Relaxed structures from a DFT study of AsH3 adsorbed on a free monolayer of MoS2

They can include metastable forms and reference structures, such as a clean host or a free molecule. Learned potentials proposed many of the starting structures, and made any amorphous part.

A slab (AsH3Mo16S32), relaxed in r2SCAN+rVV10 with the first atom held:
52
Lattice="12.6927 0 0 -6.3464 10.9922 0 0 0 20" pbc="T T F"
S 1.587 0.916 5
S 4.76 0.916 5.001
S 7.933 0.916 5.002
S 11.105 0.916 5.001
S -0.001 3.665 5.001
S 3.173 3.664 5.001
S 6.346 3.664 5.002
S 9.519 3.664 5.002
S -1.587 6.412 5.002
S 1.586 6.412 5.002
S 4.76 6.412 5.002
S 7.933 6.412 5.002
S -3.172 9.159 5.001
S 0 9.16 5.002
S 3.173 9.16 5.002
S 6.345 9.159 5
Mo -0.001 1.832 6.555
Mo 3.174 1.832 6.557
Mo 6.346 1.832 6.557
Mo 9.519 1.832 6.557
Mo -1.587 4.58 6.557
Mo 1.587 4.58 6.556
Mo 4.76 4.58 6.557
Mo 7.933 4.58 6.558
Mo -3.173 7.328 6.557
Mo 0 7.328 6.557
Mo 3.173 7.328 6.557
Mo 6.346 7.328 6.557
Mo -4.76 10.074 6.554
Mo -1.587 10.077 6.556
Mo 1.586 10.076 6.558
Mo 4.76 10.076 6.557
S 1.585 0.914 8.105
S 4.76 0.916 8.113
S 7.932 0.916 8.113
S 11.107 0.916 8.112
S 0 3.663 8.112
S 3.173 3.664 8.112
S 6.346 3.664 8.113
S 9.519 3.664 8.113
S -1.587 6.412 8.113
S 1.586 6.411 8.112
S 4.76 6.412 8.113
S 7.933 6.412 8.113
S -3.174 9.161 8.112
S -0.001 9.161 8.113
S 3.173 9.16 8.112
S 6.347 9.16 8.112
H 1.22 2.438 11.098
As 2.487 1.663 11.409
H 1.72 0.357 11.49
H 2.333 1.907 12.9

A slab (AsH3Mo16S32), relaxed in r2SCAN+rVV10 with the first atom held:
52
Lattice="12.6927 0 0 -6.3464 10.9922 0 0 0 20" pbc="T T F"
S 1.587 0.916 5
S 4.76 0.916 5.002
S 7.933 0.916 5.002
S 11.105 0.916 5.001
S 0 3.665 5.001
S 3.173 3.664 5.002
S 6.347 3.664 5.002
S 9.519 3.664 5.002
S -1.587 6.412 5.002
S 1.586 6.412 5.003
S 4.759 6.412 5.002
S 7.933 6.412 5.002
S -3.172 9.159 5.001
S 0 9.16 5.003
S 3.173 9.16 5.003
S 6.345 9.159 5.001
Mo -0.001 1.832 6.555
Mo 3.174 1.832 6.558
Mo 6.346 1.832 6.557
Mo 9.519 1.832 6.558
Mo -1.587 4.58 6.557
Mo 1.587 4.58 6.557
Mo 4.76 4.58 6.557
Mo 7.933 4.58 6.558
Mo -3.173 7.328 6.558
Mo 0 7.328 6.558
Mo 3.173 7.328 6.558
Mo 6.346 7.328 6.557
Mo -4.76 10.075 6.555
Mo -1.587 10.077 6.557
Mo 1.586 10.076 6.558
Mo 4.76 10.076 6.557
S 1.585 0.914 8.106
S 4.76 0.916 8.113
S 7.932 0.916 8.113
S 11.107 0.916 8.113
S -0.001 3.663 8.112
S 3.174 3.665 8.112
S 6.346 3.664 8.113
S 9.519 3.664 8.113
S -1.587 6.412 8.113
S 1.586 6.411 8.113
S 4.76 6.412 8.113
S 7.933 6.412 8.113
S -3.174 9.161 8.113
S -0.001 9.16 8.113
S 3.173 9.16 8.113
S 6.347 9.16 8.112
H 1.369 2.747 10.958
As 2.408 1.748 11.432
H 1.365 0.653 11.549
H 2.216 2.158 12.882

A slab (AsH3Mo16S32), relaxed in r2SCAN+rVV10 with the first atom held:
52
Lattice="12.6927 0 0 -6.3464 10.9922 0 0 0 20" pbc="T T F"
S 1.587 0.916 5
S 4.76 0.916 5
S 7.933 0.916 4.999
S 11.107 0.916 5
S 0.001 3.663 4.998
S 3.174 3.664 5
S 6.347 3.664 5
S 9.519 3.663 4.998
S -1.587 6.412 4.997
S 1.589 6.412 4.997
S 4.76 6.412 4.999
S 7.933 6.412 4.998
S -3.173 9.161 4.999
S 0.001 9.162 4.998
S 3.174 9.16 4.999
S 6.347 9.16 4.999
Mo 0.001 1.832 6.555
Mo 3.174 1.832 6.555
Mo 6.347 1.832 6.555
Mo 9.52 1.832 6.554
Mo -1.586 4.579 6.552
Mo 1.587 4.58 6.554
Mo 4.76 4.58 6.555
Mo 7.934 4.58 6.555
Mo -3.173 7.328 6.553
Mo 0.002 7.329 6.551
Mo 3.174 7.328 6.554
Mo 6.347 7.328 6.554
Mo -4.76 10.076 6.555
Mo -1.586 10.076 6.554
Mo 1.587 10.076 6.555
Mo 4.76 10.076 6.555
S 1.587 0.916 8.111
S 4.761 0.915 8.11
S 7.934 0.916 8.11
S 11.106 0.916 8.11
S 0 3.665 8.11
S 3.173 3.664 8.11
S 6.347 3.664 8.111
S 9.521 3.664 8.109
S -1.583 6.412 8.102
S 1.586 6.413 8.109
S 4.76 6.412 8.11
S 7.933 6.413 8.11
S -3.172 9.16 8.109
S 0 9.159 8.11
S 3.174 9.16 8.11
S 6.347 9.16 8.11
H -3.134 7.465 10.845
H -2.983 5.299 10.911
As -2.272 6.458 11.584
H -3.234 6.429 12.76

A slab (AsH3Mo16S32), relaxed in r2SCAN+rVV10 with the first atom held:
52
Lattice="12.6927 0 0 -6.3464 10.9922 0 0 0 20" pbc="T T F"
S 1.587 0.916 5
S 4.76 0.916 5
S 7.933 0.917 4.999
S 11.107 0.917 4.999
S 0 3.664 5
S 3.174 3.664 5
S 6.347 3.664 5.001
S 9.52 3.664 5.001
S -1.586 6.412 5.001
S 1.587 6.412 4.999
S 4.761 6.411 5
S 7.934 6.412 5.001
S -3.173 9.16 5
S -0.001 9.16 4.999
S 3.174 9.16 4.997
S 6.348 9.16 4.999
Mo 0 1.832 6.555
Mo 3.174 1.832 6.556
Mo 6.347 1.832 6.556
Mo 9.52 1.831 6.555
Mo -1.586 4.58 6.556
Mo 1.587 4.58 6.555
Mo 4.76 4.58 6.556
Mo 7.933 4.58 6.556
Mo -3.173 7.328 6.556
Mo 0.001 7.328 6.555
Mo 3.173 7.327 6.554
Mo 6.347 7.329 6.555
Mo -4.759 10.076 6.556
Mo -1.586 10.076 6.555
Mo 1.586 10.076 6.553
Mo 4.762 10.077 6.552
S 1.587 0.916 8.111
S 4.76 0.916 8.111
S 7.934 0.915 8.111
S 11.107 0.915 8.11
S 0.001 3.664 8.111
S 3.173 3.664 8.111
S 6.347 3.664 8.111
S 9.52 3.663 8.111
S -1.586 6.412 8.111
S 1.587 6.412 8.11
S 4.76 6.412 8.111
S 7.933 6.412 8.111
S -3.173 9.16 8.111
S 0.001 9.161 8.11
S 3.175 9.162 8.102
S 6.346 9.161 8.111
H 3.172 7.234 10.83
H 1.619 8.746 11.003
As 3.005 8.54 11.585
H 2.438 7.819 12.797
